Relaxed crystal structures

NdSeF (P4/nmm), relaxed in r2SCAN:
{"group": "P4/nmm", "origin": 2, "cell": {"a": 4.042, "c": 7.159}, "sites": [["Nd", "2c", 0.25, 0.25, 0.2168], ["Se", "2c", 0.25, 0.25, 0.6474], ["F", "2a", 0.75, 0.25, 0]]}

Nd2O2Se (P-3m1), relaxed in r2SCAN:
{"group": "P-3m1", "cell": {"a": 4.005, "c": 7.045}, "sites": [["Nd", "2d", "1/3", "2/3", 0.2886], ["O", "2d", "1/3", "2/3", 0.6254], ["Se", "1a", 0, 0, 0]]}

Nd2O2Se (I4/mmm), relaxed in r2SCAN:
{"group": "I4/mmm", "cell": {"a": 3.957, "c": 12.575}, "sites": [["Nd", "4e", 0, 0, 0.3463], ["O", "4d", 0, 0.5, 0.25], ["Se", "2a", 0, 0, 0]]}

Nd2O2Te (I4/mmm), relaxed in r2SCAN:
{"group": "I4/mmm", "cell": {"a": 4.062, "c": 12.945}, "sites": [["Nd", "4e", 0, 0, 0.34], ["O", "4d", 0, 0.5, 0.25], ["Te", "2a", 0, 0, 0]]}

Nd2ZrC2Se (P63/mmc), relaxed in r2SCAN:
{"group": "P6_3/mmc", "cell": {"a": 3.669, "c": 19.646}, "sites": [["Zr", "2a", 0, 0, 0], ["Nd", "4f", "1/3", "2/3", 0.1413], ["C", "4f", "1/3", "2/3", 0.5667], ["Se", "2b", 0, 0, 0.25]]}

NdPaN2Se (P2/m), relaxed in r2SCAN:
{"group": "P2/m", "cell": {"a": 6.869, "b": 3.94, "c": 7.027, "beta": 90.48}, "sites": [["Pa", "2m", 0.335, 0, 0.3048], ["Nd", "2n", 0.8326, 0.5, 0.2856], ["N", "2m", 0.3526, 0, 0.6191], ["N", "2n", 0.8101, 0.5, 0.6358], ["Se", "1a", 0, 0, 0], ["Se", "1e", 0.5, 0.5, 0]]}

Nd4N2Se3 (C2/m), relaxed in r2SCAN:
{"group": "C2/m", "cell": {"a": 13.808, "b": 4.087, "c": 10.692, "beta": 130.12}, "sites": [["Nd", "4i", 0.1132, 0, 0.3612], ["Nd", "4i", 0.2929, 0, 0.8519], ["N", "4i", 0.2892, 0, 0.6391], ["Se", "2a", 0, 0, 0], ["Se", "4i", 0.3921, 0, 0.2296]]}

Nd2MgN2Se (P63/mmc), relaxed in r2SCAN:
{"group": "P6_3/mmc", "cell": {"a": 3.713, "c": 18.393}, "sites": [["Mg", "2a", 0, 0, 0], ["Nd", "4f", "1/3", "2/3", 0.1341], ["N", "4f", "1/3", "2/3", 0.5724], ["Se", "2b", 0, 0, 0.25]]}

CaNd2N2Se (P63/mmc), relaxed in r2SCAN:
{"group": "P6_3/mmc", "cell": {"a": 3.763, "c": 19.384}, "sites": [["Ca", "2a", 0, 0, 0], ["Nd", "4f", "1/3", "2/3", 0.1408], ["N", "4f", "1/3", "2/3", 0.5815], ["Se", "2b", 0, 0, 0.25]]}

NdPaN2Se (Pnnm), relaxed in r2SCAN:
{"group": "Pnnm", "cell": {"a": 14.163, "b": 6.862, "c": 3.929}, "sites": [["Pa", "4g", 0.0976, 0.3375, 0], ["Nd", "4g", 0.3942, 0.3341, 0], ["N", "4g", 0.9408, 0.3508, 0], ["N", "4g", 0.5686, 0.3102, 0], ["Se", "4g", 0.2523, 0.0031, 0]]}

NdLuO2Se (Pnnm), relaxed in r2SCAN:
{"group": "Pnnm", "cell": {"a": 13.854, "b": 6.714, "c": 3.864}, "sites": [["Lu", "4g", 0.1012, 0.3379, 0], ["Nd", "4g", 0.3932, 0.3329, 0], ["O", "4g", 0.9397, 0.3445, 0], ["O", "4g", 0.5655, 0.3191, 0], ["Se", "4g", 0.2522, -0.0005, 0]]}

NdCuOSe (P4/nmm), relaxed in r2SCAN:
{"group": "P4/nmm", "origin": 2, "cell": {"a": 3.997, "c": 8.781}, "sites": [["Nd", "2c", 0.25, 0.25, 0.1373], ["Cu", "2b", 0.75, 0.25, 0.5], ["O", "2a", 0.75, 0.25, 0], ["Se", "2c", 0.25, 0.25, 0.6721]]}
